Relaxed structures from a DFT study of the reaction GaCl3(g) → GaCl2* + Cl* (dissociative adsorption; the two halves go to the two atoms of one dimer) at whichever two nearby dimer atoms give the lowest path (bare Si and bare Si) on clean Si(001)-2×1

They can include metastable forms and reference structures, such as a clean host or a free molecule. Learned potentials proposed many of the starting structures, and made any amorphous part.

A slab (Cl3GaH32Si112), relaxed in r2SCAN+rVV10 with the first 64 atoms held:
148
Lattice="15.3748 0 0 0 15.3748 0 0 0 27.5" pbc="T T F"
H 1.922 0.789 6
H 5.766 0.789 6
H 9.609 0.789 6
H 13.453 0.789 6
H 1.922 3.055 6
H 5.766 3.055 6
H 9.609 3.055 6
H 13.453 3.055 6
H 1.922 4.633 6
H 5.766 4.633 6
H 9.609 4.633 6
H 13.453 4.633 6
H 1.922 6.899 6
H 5.766 6.899 6
H 9.609 6.899 6
H 13.453 6.899 6
H 1.922 8.476 6
H 5.766 8.476 6
H 9.609 8.476 6
H 13.453 8.476 6
H 1.922 10.742 6
H 5.766 10.742 6
H 9.609 10.742 6
H 13.453 10.742 6
H 1.922 12.32 6
H 5.766 12.32 6
H 9.609 12.32 6
H 13.453 12.32 6
H 1.922 14.586 6
H 5.766 14.586 6
H 9.609 14.586 6
H 13.453 14.586 6
Si 1.922 1.922 6.968
Si 5.766 1.922 6.968
Si 9.609 1.922 6.968
Si 13.453 1.922 6.968
Si 1.922 5.766 6.968
Si 5.766 5.766 6.968
Si 9.609 5.766 6.968
Si 13.453 5.766 6.968
Si 1.922 9.609 6.968
Si 5.766 9.609 6.968
Si 9.609 9.609 6.968
Si 13.453 9.609 6.968
Si 1.922 13.453 6.968
Si 5.766 13.453 6.968
Si 9.609 13.453 6.968
Si 13.453 13.453 6.968
Si 0 1.922 8.327
Si 3.844 1.922 8.327
Si 7.687 1.922 8.327
Si 11.531 1.922 8.327
Si 0 5.766 8.327
Si 3.844 5.766 8.327
Si 7.687 5.766 8.327
Si 11.531 5.766 8.327
Si 0 9.609 8.327
Si 3.844 9.609 8.327
Si 7.687 9.609 8.327
Si 11.531 9.609 8.327
Si 0 13.453 8.327
Si 3.844 13.453 8.327
Si 7.687 13.453 8.327
Si 11.531 13.453 8.327
Si 3.857 -0.001 9.685
Si 15.306 -0.001 9.684
Si 3.886 3.841 9.678
Si 7.668 3.846 9.685
Si 11.595 3.85 9.698
Si 15.359 3.846 9.693
Si 3.846 7.684 9.672
Si 7.632 7.687 9.673
Si 11.581 7.681 9.674
Si 15.318 7.687 9.683
Si 3.885 11.537 9.669
Si 7.679 11.531 9.685
Si 11.611 11.532 9.685
Si 15.356 11.534 9.685
Si 7.623 15.373 9.687
Si 11.538 15.372 9.7
Si 1.887 0.005 10.939
Si 1.891 7.691 10.948
Si 9.612 7.679 10.902
Si 1.939 11.537 10.945
Si 9.661 11.547 10.943
Si 9.632 3.842 10.96
Si 1.944 3.86 10.964
Si 9.565 15.355 10.969
Si 5.778 3.818 11.114
Si 5.731 7.679 11.101
Si 5.776 11.562 11.096
Si 5.735 15.366 11.142
Si 13.487 3.853 11.166
Si 13.442 7.691 11.157
Si 13.491 11.527 11.161
Si 13.42 15.369 11.155
Si 9.67 9.584 12.212
Si 1.916 1.923 12.267
Si 9.596 1.919 12.287
Si 1.928 5.782 12.292
Si 9.61 5.795 12.269
Si 1.921 9.618 12.261
Si 9.575 13.435 12.319
Si 1.909 13.463 12.267
Si 5.705 9.631 12.443
Si 5.746 1.913 12.546
Si 5.706 5.743 12.487
Si 13.462 1.921 12.565
Si 13.504 5.784 12.587
Si 13.504 9.602 12.582
Si 5.753 13.448 12.555
Si 13.445 13.446 12.574
Si 7.773 9.61 13.545
Si 7.716 5.753 13.721
Si 3.727 9.727 13.733
Si 0.119 1.826 13.818
Si 7.762 1.767 13.817
Si 3.728 2.035 13.805
Si 11.421 1.999 13.807
Si 3.73 5.696 13.785
Si 11.437 5.668 13.807
Si 11.454 9.747 13.822
Si 3.726 13.349 13.797
Si 11.407 13.322 13.833
Si 7.768 13.473 13.835
Si 0.108 13.56 13.817
Si 0.159 5.924 13.876
Si 0.164 9.476 13.855
Si 2.851 0.004 14.543
Si 8.666 3.779 14.548
Si 1.013 3.865 14.534
Si 1.02 11.53 14.525
Si 10.516 15.345 14.545
Si 10.68 7.718 14.605
Si 3.197 7.732 14.826
Si 8.283 7.729 14.841
Si 8.444 11.433 14.843
Si 10.888 3.836 15.232
Si 3.236 3.867 15.239
Si 3.244 11.522 15.234
Si 0.63 0.005 15.271
Si 10.838 11.515 15.297
Si 8.295 15.324 15.251
Si 0.771 7.711 15.39
Cl 4.587 7.888 16.641
Cl 7.312 10.898 16.701
Ga 7.059 8.381 16.798
Cl 7.13 8.158 18.91

A slab (Cl3GaH32Si112), relaxed in r2SCAN+rVV10 with the first 64 atoms held:
148
Lattice="15.3748 0 0 0 15.3748 0 0 0 27.5" pbc="T T F"
H 1.922 0.789 6
H 5.766 0.789 6
H 9.609 0.789 6
H 13.453 0.789 6
H 1.922 3.055 6
H 5.766 3.055 6
H 9.609 3.055 6
H 13.453 3.055 6
H 1.922 4.633 6
H 5.766 4.633 6
H 9.609 4.633 6
H 13.453 4.633 6
H 1.922 6.899 6
H 5.766 6.899 6
H 9.609 6.899 6
H 13.453 6.899 6
H 1.922 8.476 6
H 5.766 8.476 6
H 9.609 8.476 6
H 13.453 8.476 6
H 1.922 10.742 6
H 5.766 10.742 6
H 9.609 10.742 6
H 13.453 10.742 6
H 1.922 12.32 6
H 5.766 12.32 6
H 9.609 12.32 6
H 13.453 12.32 6
H 1.922 14.586 6
H 5.766 14.586 6
H 9.609 14.586 6
H 13.453 14.586 6
Si 1.922 1.922 6.968
Si 5.766 1.922 6.968
Si 9.609 1.922 6.968
Si 13.453 1.922 6.968
Si 1.922 5.766 6.968
Si 5.766 5.766 6.968
Si 9.609 5.766 6.968
Si 13.453 5.766 6.968
Si 1.922 9.609 6.968
Si 5.766 9.609 6.968
Si 9.609 9.609 6.968
Si 13.453 9.609 6.968
Si 1.922 13.453 6.968
Si 5.766 13.453 6.968
Si 9.609 13.453 6.968
Si 13.453 13.453 6.968
Si 0 1.922 8.327
Si 3.844 1.922 8.327
Si 7.687 1.922 8.327
Si 11.531 1.922 8.327
Si 0 5.766 8.327
Si 3.844 5.766 8.327
Si 7.687 5.766 8.327
Si 11.531 5.766 8.327
Si 0 9.609 8.327
Si 3.844 9.609 8.327
Si 7.687 9.609 8.327
Si 11.531 9.609 8.327
Si 0 13.453 8.327
Si 3.844 13.453 8.327
Si 7.687 13.453 8.327
Si 11.531 13.453 8.327
Si 3.858 0 9.69
Si 7.634 0.001 9.685
Si 3.897 3.841 9.678
Si 7.665 3.848 9.692
Si 11.576 3.849 9.695
Si 15.356 3.842 9.682
Si 3.854 7.684 9.678
Si 7.645 7.684 9.677
Si 11.577 7.682 9.677
Si 15.329 7.686 9.689
Si 3.881 11.536 9.672
Si 7.669 11.532 9.682
Si 11.596 11.534 9.68
Si 15.346 11.533 9.675
Si 11.55 15.373 9.696
Si 15.321 15.373 9.693
Si 1.947 3.838 10.941
Si 9.614 7.69 10.925
Si 1.926 11.534 10.937
Si 9.642 11.558 10.937
Si 9.621 3.857 10.978
Si 1.904 7.687 10.967
Si 1.898 15.37 10.968
Si 9.58 15.369 10.963
Si 5.746 0.006 11.133
Si 5.781 3.83 11.136
Si 13.477 3.833 11.135
Si 5.745 7.669 11.104
Si 13.478 11.538 11.139
Si 5.77 11.554 11.104
Si 13.444 7.693 11.15
Si 13.43 15.36 11.155
Si 9.675 9.609 12.217
Si 1.923 1.926 12.278
Si 9.597 1.923 12.287
Si 1.926 5.754 12.272
Si 9.612 5.812 12.303
Si 1.882 9.627 12.266
Si 1.878 13.434 12.277
Si 9.596 13.451 12.302
Si 13.454 1.917 12.546
Si 5.72 5.757 12.528
Si 13.47 5.753 12.536
Si 5.735 9.61 12.454
Si 13.485 9.623 12.548
Si 5.777 13.46 12.534
Si 5.752 1.917 12.561
Si 13.456 13.439 12.572
Si 7.792 9.643 13.594
Si 3.74 9.633 13.724
Si 3.738 13.426 13.741
Si 0.1 1.824 13.805
Si 7.775 1.788 13.822
Si 3.728 2.039 13.821
Si 11.425 1.989 13.798
Si 3.724 5.629 13.819
Si 11.454 5.661 13.798
Si 0.11 5.844 13.797
Si 7.732 5.785 13.791
Si 0.125 9.606 13.819
Si 11.455 9.744 13.775
Si 11.417 13.312 13.824
Si 0.113 13.452 13.825
Si 7.79 13.534 13.811
Si 2.807 0.031 14.533
Si 1.003 3.832 14.545
Si 2.831 7.648 14.522
Si 10.536 15.336 14.536
Si 8.693 3.795 14.551
Si 10.806 7.709 14.663
Si 8.447 7.772 14.821
Si 8.521 11.515 14.803
Si 3.055 11.524 14.945
Si 0.666 11.528 15.056
Si 10.91 3.828 15.215
Si 0.619 7.704 15.17
Si 0.597 15.347 15.193
Si 3.225 3.835 15.3
Si 10.918 11.5 15.312
Si 8.313 15.348 15.26
Cl 7.743 8.205 16.834
Cl 4.12 11.472 16.771
Ga 7.581 10.876 16.904
Cl 7.13 10.948 18.969

A slab (Cl3GaH32Si112), relaxed in r2SCAN+rVV10 with the first 64 atoms held:
148
Lattice="15.3748 0 0 0 15.3748 0 0 0 27.5" pbc="T T F"
H 1.922 0.789 6
H 5.766 0.789 6
H 9.609 0.789 6
H 13.453 0.789 6
H 1.922 3.055 6
H 5.766 3.055 6
H 9.609 3.055 6
H 13.453 3.055 6
H 1.922 4.633 6
H 5.766 4.633 6
H 9.609 4.633 6
H 13.453 4.633 6
H 1.922 6.899 6
H 5.766 6.899 6
H 9.609 6.899 6
H 13.453 6.899 6
H 1.922 8.476 6
H 5.766 8.476 6
H 9.609 8.476 6
H 13.453 8.476 6
H 1.922 10.742 6
H 5.766 10.742 6
H 9.609 10.742 6
H 13.453 10.742 6
H 1.922 12.32 6
H 5.766 12.32 6
H 9.609 12.32 6
H 13.453 12.32 6
H 1.922 14.586 6
H 5.766 14.586 6
H 9.609 14.586 6
H 13.453 14.586 6
Si 1.922 1.922 6.968
Si 5.766 1.922 6.968
Si 9.609 1.922 6.968
Si 13.453 1.922 6.968
Si 1.922 5.766 6.968
Si 5.766 5.766 6.968
Si 9.609 5.766 6.968
Si 13.453 5.766 6.968
Si 1.922 9.609 6.968
Si 5.766 9.609 6.968
Si 9.609 9.609 6.968
Si 13.453 9.609 6.968
Si 1.922 13.453 6.968
Si 5.766 13.453 6.968
Si 9.609 13.453 6.968
Si 13.453 13.453 6.968
Si 0 1.922 8.327
Si 3.844 1.922 8.327
Si 7.687 1.922 8.327
Si 11.531 1.922 8.327
Si 0 5.766 8.327
Si 3.844 5.766 8.327
Si 7.687 5.766 8.327
Si 11.531 5.766 8.327
Si 0 9.609 8.327
Si 3.844 9.609 8.327
Si 7.687 9.609 8.327
Si 11.531 9.609 8.327
Si 0 13.453 8.327
Si 3.844 13.453 8.327
Si 7.687 13.453 8.327
Si 11.531 13.453 8.327
Si 3.862 0 9.691
Si 7.637 0.001 9.684
Si 3.902 3.842 9.68
Si 7.667 3.845 9.689
Si 11.575 3.848 9.695
Si 15.352 3.843 9.687
Si 3.859 7.683 9.68
Si 7.65 7.684 9.677
Si 11.573 7.681 9.675
Si 15.322 7.687 9.688
Si 3.888 11.536 9.672
Si 7.674 11.535 9.679
Si 11.594 11.535 9.679
Si 15.342 11.532 9.677
Si 11.544 15.373 9.695
Si 15.315 15.372 9.691
Si 1.95 3.84 10.94
Si 9.614 7.685 10.928
Si 1.931 11.532 10.928
Si 9.641 11.554 10.935
Si 9.618 3.86 10.975
Si 1.901 7.687 10.957
Si 1.896 15.37 10.96
Si 9.579 15.366 10.968
Si 5.75 0.008 11.136
Si 5.786 3.834 11.139
Si 13.471 3.841 11.144
Si 5.751 7.667 11.107
Si 13.438 7.689 11.149
Si 13.474 11.532 11.145
Si 5.777 11.551 11.106
Si 13.424 15.363 11.152
Si 9.691 9.612 12.207
Si 1.922 1.925 12.278
Si 9.601 1.925 12.283
Si 1.921 5.757 12.275
Si 9.627 5.8 12.3
Si 1.888 9.626 12.262
Si 1.882 13.434 12.27
Si 9.599 13.448 12.306
Si 5.741 5.759 12.539
Si 5.761 9.608 12.459
Si 5.793 13.459 12.535
Si 5.764 1.921 12.564
Si 13.445 1.918 12.551
Si 13.446 5.76 12.553
Si 13.453 9.614 12.554
Si 13.437 13.444 12.569
Si 7.824 9.633 13.598
Si 3.756 9.627 13.723
Si 3.75 13.433 13.736
Si 0.097 1.825 13.806
Si 7.788 1.797 13.826
Si 3.735 2.041 13.82
Si 11.417 1.996 13.806
Si 3.732 5.634 13.818
Si 11.423 5.697 13.817
Si 7.759 5.795 13.802
Si 0.101 5.854 13.802
Si 0.11 9.549 13.802
Si 11.424 9.709 13.789
Si 11.413 13.306 13.842
Si 0.102 13.506 13.811
Si 7.8 13.53 13.824
Si 2.806 0.036 14.536
Si 0.993 3.839 14.549
Si 2.818 7.647 14.525
Si 10.535 15.337 14.543
Si 8.719 3.801 14.56
Si 8.497 7.775 14.845
Si 8.551 11.51 14.805
Si 10.87 7.711 14.885
Si 0.702 11.525 14.924
Si 3.095 11.524 14.943
Si 10.931 3.839 15.228
Si 0.61 7.694 15.216
Si 0.597 15.362 15.226
Si 3.219 3.838 15.293
Si 10.941 11.483 15.325
Si 8.313 15.353 15.264
Cl 7.682 8.217 16.83
Cl 4.041 11.484 16.816
Ga 7.654 10.846 16.914
Cl 7.179 10.959 18.974

A slab (Cl3GaH32Si112), relaxed in r2SCAN+rVV10 with the first 64 atoms held:
148
Lattice="15.3748 0 0 0 15.3748 0 0 0 27.5" pbc="T T F"
H 1.922 0.789 6
H 5.766 0.789 6
H 9.609 0.789 6
H 13.453 0.789 6
H 1.922 3.055 6
H 5.766 3.055 6
H 9.609 3.055 6
H 13.453 3.055 6
H 1.922 4.633 6
H 5.766 4.633 6
H 9.609 4.633 6
H 13.453 4.633 6
H 1.922 6.899 6
H 5.766 6.899 6
H 9.609 6.899 6
H 13.453 6.899 6
H 1.922 8.476 6
H 5.766 8.476 6
H 9.609 8.476 6
H 13.453 8.476 6
H 1.922 10.742 6
H 5.766 10.742 6
H 9.609 10.742 6
H 13.453 10.742 6
H 1.922 12.32 6
H 5.766 12.32 6
H 9.609 12.32 6
H 13.453 12.32 6
H 1.922 14.586 6
H 5.766 14.586 6
H 9.609 14.586 6
H 13.453 14.586 6
Si 1.922 1.922 6.968
Si 5.766 1.922 6.968
Si 9.609 1.922 6.968
Si 13.453 1.922 6.968
Si 1.922 5.766 6.968
Si 5.766 5.766 6.968
Si 9.609 5.766 6.968
Si 13.453 5.766 6.968
Si 1.922 9.609 6.968
Si 5.766 9.609 6.968
Si 9.609 9.609 6.968
Si 13.453 9.609 6.968
Si 1.922 13.453 6.968
Si 5.766 13.453 6.968
Si 9.609 13.453 6.968
Si 13.453 13.453 6.968
Si 0 1.922 8.327
Si 3.844 1.922 8.327
Si 7.687 1.922 8.327
Si 11.531 1.922 8.327
Si 0 5.766 8.327
Si 3.844 5.766 8.327
Si 7.687 5.766 8.327
Si 11.531 5.766 8.327
Si 0 9.609 8.327
Si 3.844 9.609 8.327
Si 7.687 9.609 8.327
Si 11.531 9.609 8.327
Si 0 13.453 8.327
Si 3.844 13.453 8.327
Si 7.687 13.453 8.327
Si 11.531 13.453 8.327
Si 3.863 -0.001 9.69
Si 15.307 0 9.682
Si 3.898 3.842 9.68
Si 7.665 3.847 9.689
Si 11.586 3.848 9.691
Si 15.358 3.844 9.684
Si 3.856 7.684 9.678
Si 7.63 7.687 9.679
Si 11.567 7.682 9.673
Si 15.319 7.687 9.679
Si 3.901 11.536 9.674
Si 7.677 11.528 9.693
Si 11.603 11.534 9.68
Si 15.362 11.534 9.681
Si 7.623 15.373 9.69
Si 11.535 15.373 9.696
Si 1.888 0.003 10.938
Si 1.948 3.848 10.946
Si 1.894 7.691 10.942
Si 9.602 7.687 10.915
Si 1.951 11.54 10.938
Si 9.658 11.546 10.949
Si 9.629 3.847 10.962
Si 9.567 15.357 10.969
Si 5.782 3.83 11.138
Si 13.481 3.84 11.14
Si 5.733 7.683 11.125
Si 13.436 7.69 11.137
Si 5.781 11.549 11.127
Si 13.49 11.539 11.137
Si 13.42 15.37 11.142
Si 5.739 15.364 11.156
Si 9.657 9.592 12.23
Si 1.915 1.922 12.266
Si 9.598 1.922 12.283
Si 1.92 5.771 12.272
Si 9.603 5.795 12.276
Si 1.93 9.62 12.258
Si 9.581 13.44 12.317
Si 1.914 13.46 12.269
Si 13.452 1.919 12.55
Si 5.723 5.758 12.529
Si 13.477 5.767 12.542
Si 5.728 9.617 12.501
Si 13.487 9.614 12.538
Si 5.754 1.915 12.561
Si 5.771 13.444 12.578
Si 13.445 13.452 12.555
Si 7.8 9.613 13.625
Si 0.103 1.813 13.804
Si 7.779 1.783 13.826
Si 3.722 2.025 13.808
Si 11.422 2.008 13.799
Si 3.72 5.659 13.812
Si 11.448 5.66 13.79
Si 7.744 5.794 13.774
Si 0.117 5.886 13.817
Si 0.13 9.501 13.802
Si 3.73 9.721 13.791
Si 11.475 9.76 13.8
Si 3.728 13.34 13.806
Si 11.422 13.329 13.82
Si 0.1 13.561 13.805
Si 7.795 13.474 13.855
Si 0.983 3.846 14.54
Si 0.998 11.535 14.535
Si 10.537 15.349 14.543
Si 2.838 15.367 14.542
Si 8.687 3.799 14.555
Si 2.887 7.697 14.581
Si 10.721 7.723 14.557
Si 8.375 7.747 14.932
Si 8.495 11.456 14.897
Si 10.914 3.841 15.239
Si 0.613 0 15.269
Si 3.204 3.841 15.267
Si 0.635 7.699 15.291
Si 3.219 11.525 15.264
Si 10.896 11.525 15.289
Si 8.32 15.337 15.254
Cl 7.537 11.007 16.802
Cl 5.183 8.185 16.895
Ga 7.366 8.377 16.996
Cl 8.124 8.222 18.983

A slab (Cl3GaH32Si112), relaxed in r2SCAN+rVV10 with the first 64 atoms held:
148
Lattice="15.3748 0 0 0 15.3748 0 0 0 27.5" pbc="T T F"
H 1.922 0.789 6
H 5.766 0.789 6
H 9.609 0.789 6
H 13.453 0.789 6
H 1.922 3.055 6
H 5.766 3.055 6
H 9.609 3.055 6
H 13.453 3.055 6
H 1.922 4.633 6
H 5.766 4.633 6
H 9.609 4.633 6
H 13.453 4.633 6
H 1.922 6.899 6
H 5.766 6.899 6
H 9.609 6.899 6
H 13.453 6.899 6
H 1.922 8.476 6
H 5.766 8.476 6
H 9.609 8.476 6
H 13.453 8.476 6
H 1.922 10.742 6
H 5.766 10.742 6
H 9.609 10.742 6
H 13.453 10.742 6
H 1.922 12.32 6
H 5.766 12.32 6
H 9.609 12.32 6
H 13.453 12.32 6
H 1.922 14.586 6
H 5.766 14.586 6
H 9.609 14.586 6
H 13.453 14.586 6
Si 1.922 1.922 6.968
Si 5.766 1.922 6.968
Si 9.609 1.922 6.968
Si 13.453 1.922 6.968
Si 1.922 5.766 6.968
Si 5.766 5.766 6.968
Si 9.609 5.766 6.968
Si 13.453 5.766 6.968
Si 1.922 9.609 6.968
Si 5.766 9.609 6.968
Si 9.609 9.609 6.968
Si 13.453 9.609 6.968
Si 1.922 13.453 6.968
Si 5.766 13.453 6.968
Si 9.609 13.453 6.968
Si 13.453 13.453 6.968
Si 0 1.922 8.327
Si 3.844 1.922 8.327
Si 7.687 1.922 8.327
Si 11.531 1.922 8.327
Si 0 5.766 8.327
Si 3.844 5.766 8.327
Si 7.687 5.766 8.327
Si 11.531 5.766 8.327
Si 0 9.609 8.327
Si 3.844 9.609 8.327
Si 7.687 9.609 8.327
Si 11.531 9.609 8.327
Si 0 13.453 8.327
Si 3.844 13.453 8.327
Si 7.687 13.453 8.327
Si 11.531 13.453 8.327
Si 3.873 0.002 9.689
Si 15.325 0 9.674
Si 3.9 3.841 9.677
Si 7.66 3.844 9.686
Si 11.571 3.846 9.692
Si 15.353 3.843 9.687
Si 3.871 7.685 9.686
Si 7.646 7.687 9.694
Si 11.56 7.689 9.68
Si 15.325 7.687 9.675
Si 3.894 11.535 9.673
Si 7.659 11.532 9.679
Si 11.583 11.53 9.683
Si 15.355 11.533 9.685
Si 7.638 15.373 9.693
Si 11.549 15.371 9.684
Si 1.899 0 10.938
Si 1.949 3.842 10.942
Si 1.9 7.687 10.939
Si 1.948 11.532 10.942
Si 9.623 11.523 10.937
Si 9.614 3.854 10.967
Si 9.611 7.693 10.957
Si 9.596 15.359 10.965
Si 13.438 -0.001 11.118
Si 5.777 3.833 11.137
Si 13.466 3.845 11.136
Si 5.749 7.678 11.145
Si 13.442 7.688 11.125
Si 5.773 11.546 11.122
Si 13.472 11.532 11.136
Si 5.749 0.007 11.156
Si 1.922 1.919 12.268
Si 9.548 1.918 12.277
Si 1.921 5.766 12.266
Si 9.585 5.781 12.296
Si 1.918 9.608 12.266
Si 9.61 9.616 12.265
Si 9.573 13.423 12.281
Si 1.921 13.455 12.267
Si 13.474 1.913 12.529
Si 5.756 5.747 12.548
Si 13.47 5.767 12.537
Si 5.73 9.624 12.513
Si 13.469 9.606 12.534
Si 13.471 13.465 12.533
Si 5.78 1.928 12.573
Si 5.761 13.453 12.553
Si 7.762 9.64 13.716
Si 11.43 9.611 13.749
Si 0.11 1.807 13.805
Si 7.807 1.917 13.846
Si 11.44 1.912 13.773
Si 3.737 2.03 13.803
Si 3.733 5.654 13.803
Si 7.782 5.683 13.796
Si 11.445 5.813 13.789
Si 0.11 5.879 13.803
Si 0.107 9.498 13.802
Si 3.729 9.722 13.801
Si 3.734 13.348 13.803
Si 11.437 13.423 13.77
Si 7.787 13.511 13.814
Si 0.109 13.565 13.805
Si 2.85 0.003 14.541
Si 0.982 3.844 14.535
Si 10.44 3.861 14.543
Si 2.856 7.687 14.535
Si 0.985 11.53 14.535
Si 10.399 15.359 14.548
Si 8.337 7.692 14.884
Si 10.795 7.719 14.997
Si 8.37 11.537 14.954
Si 10.784 11.512 14.966
Si 8.206 0.008 15.225
Si 8.242 3.831 15.202
Si 3.201 3.842 15.259
Si 0.631 7.689 15.267
Si 3.207 11.535 15.261
Si 0.624 15.373 15.274
Cl 7.71 11.403 16.919
Cl 11.481 11.473 16.921
Ga 9.422 7.786 16.997
Cl 9.481 7.877 19.113

A slab (Cl3GaH32Si112), relaxed in r2SCAN+rVV10 with the first 64 atoms held:
148
Lattice="15.3748 0 0 0 15.3748 0 0 0 27.5" pbc="T T F"
H 1.922 0.789 6
H 5.766 0.789 6
H 9.609 0.789 6
H 13.453 0.789 6
H 1.922 3.055 6
H 5.766 3.055 6
H 9.609 3.055 6
H 13.453 3.055 6
H 1.922 4.633 6
H 5.766 4.633 6
H 9.609 4.633 6
H 13.453 4.633 6
H 1.922 6.899 6
H 5.766 6.899 6
H 9.609 6.899 6
H 13.453 6.899 6
H 1.922 8.476 6
H 5.766 8.476 6
H 9.609 8.476 6
H 13.453 8.476 6
H 1.922 10.742 6
H 5.766 10.742 6
H 9.609 10.742 6
H 13.453 10.742 6
H 1.922 12.32 6
H 5.766 12.32 6
H 9.609 12.32 6
H 13.453 12.32 6
H 1.922 14.586 6
H 5.766 14.586 6
H 9.609 14.586 6
H 13.453 14.586 6
Si 1.922 1.922 6.968
Si 5.766 1.922 6.968
Si 9.609 1.922 6.968
Si 13.453 1.922 6.968
Si 1.922 5.766 6.968
Si 5.766 5.766 6.968
Si 9.609 5.766 6.968
Si 13.453 5.766 6.968
Si 1.922 9.609 6.968
Si 5.766 9.609 6.968
Si 9.609 9.609 6.968
Si 13.453 9.609 6.968
Si 1.922 13.453 6.968
Si 5.766 13.453 6.968
Si 9.609 13.453 6.968
Si 13.453 13.453 6.968
Si 0 1.922 8.327
Si 3.844 1.922 8.327
Si 7.687 1.922 8.327
Si 11.531 1.922 8.327
Si 0 5.766 8.327
Si 3.844 5.766 8.327
Si 7.687 5.766 8.327
Si 11.531 5.766 8.327
Si 0 9.609 8.327
Si 3.844 9.609 8.327
Si 7.687 9.609 8.327
Si 11.531 9.609 8.327
Si 0 13.453 8.327
Si 3.844 13.453 8.327
Si 7.687 13.453 8.327
Si 11.531 13.453 8.327
Si 3.872 0.001 9.691
Si 15.323 0.001 9.673
Si 3.9 3.843 9.682
Si 7.657 3.845 9.686
Si 11.564 3.849 9.698
Si 15.343 3.846 9.693
Si 3.868 7.682 9.683
Si 7.653 7.684 9.692
Si 11.574 7.684 9.673
Si 15.326 7.686 9.676
Si 3.895 11.536 9.671
Si 7.661 11.534 9.675
Si 11.594 11.536 9.675
Si 15.352 11.531 9.687
Si 7.636 15.372 9.694
Si 11.542 15.369 9.689
Si 1.897 0.002 10.94
Si 1.944 3.844 10.94
Si 1.9 7.686 10.941
Si 9.627 7.672 10.942
Si 1.948 11.531 10.939
Si 9.633 11.534 10.916
Si 9.604 3.856 10.973
Si 9.587 15.354 10.976
Si 13.436 0.003 11.118
Si 5.78 3.839 11.146
Si 5.748 7.669 11.133
Si 13.449 7.687 11.128
Si 5.776 11.546 11.118
Si 13.472 11.525 11.144
Si 5.749 0.007 11.159
Si 13.454 3.86 11.153
Si 9.68 9.617 12.204
Si 1.92 1.922 12.267
Si 9.544 1.918 12.28
Si 1.915 5.766 12.27
Si 9.594 5.777 12.318
Si 1.923 9.609 12.266
Si 9.57 13.412 12.294
Si 1.919 13.454 12.264
Si 13.468 1.918 12.53
Si 5.728 9.613 12.49
Si 13.454 9.598 12.543
Si 13.473 13.466 12.527
Si 5.778 1.929 12.575
Si 5.762 5.758 12.562
Si 13.434 5.785 12.565
Si 5.757 13.449 12.557
Si 7.809 9.6 13.597
Si 0.107 1.813 13.803
Si 7.802 1.93 13.847
Si 11.435 1.942 13.771
Si 3.735 2.033 13.804
Si 3.73 5.653 13.804
Si 7.783 5.689 13.831
Si 0.097 5.882 13.804
Si 0.106 9.499 13.797
Si 11.421 9.518 13.772
Si 3.738 9.719 13.801
Si 3.728 13.348 13.802
Si 11.443 13.429 13.766
Si 7.774 13.508 13.84
Si 0.11 13.565 13.804
Si 11.417 5.927 13.854
Si 2.847 0.005 14.537
Si 10.416 -0.001 14.547
Si 0.976 3.85 14.536
Si 10.465 3.921 14.54
Si 2.855 7.686 14.533
Si 0.985 11.528 14.535
Si 8.545 7.72 14.79
Si 8.431 11.473 14.84
Si 10.836 11.482 14.926
Si 8.222 0.016 15.224
Si 8.263 3.827 15.217
Si 0.623 0.001 15.268
Si 3.198 3.843 15.263
Si 0.634 7.693 15.261
Si 10.927 7.758 15.306
Si 3.21 11.533 15.261
Cl 7.775 11.006 16.872
Cl 11.463 11.498 16.906
Ga 7.979 8.433 16.979
Cl 7.765 8.281 19.08
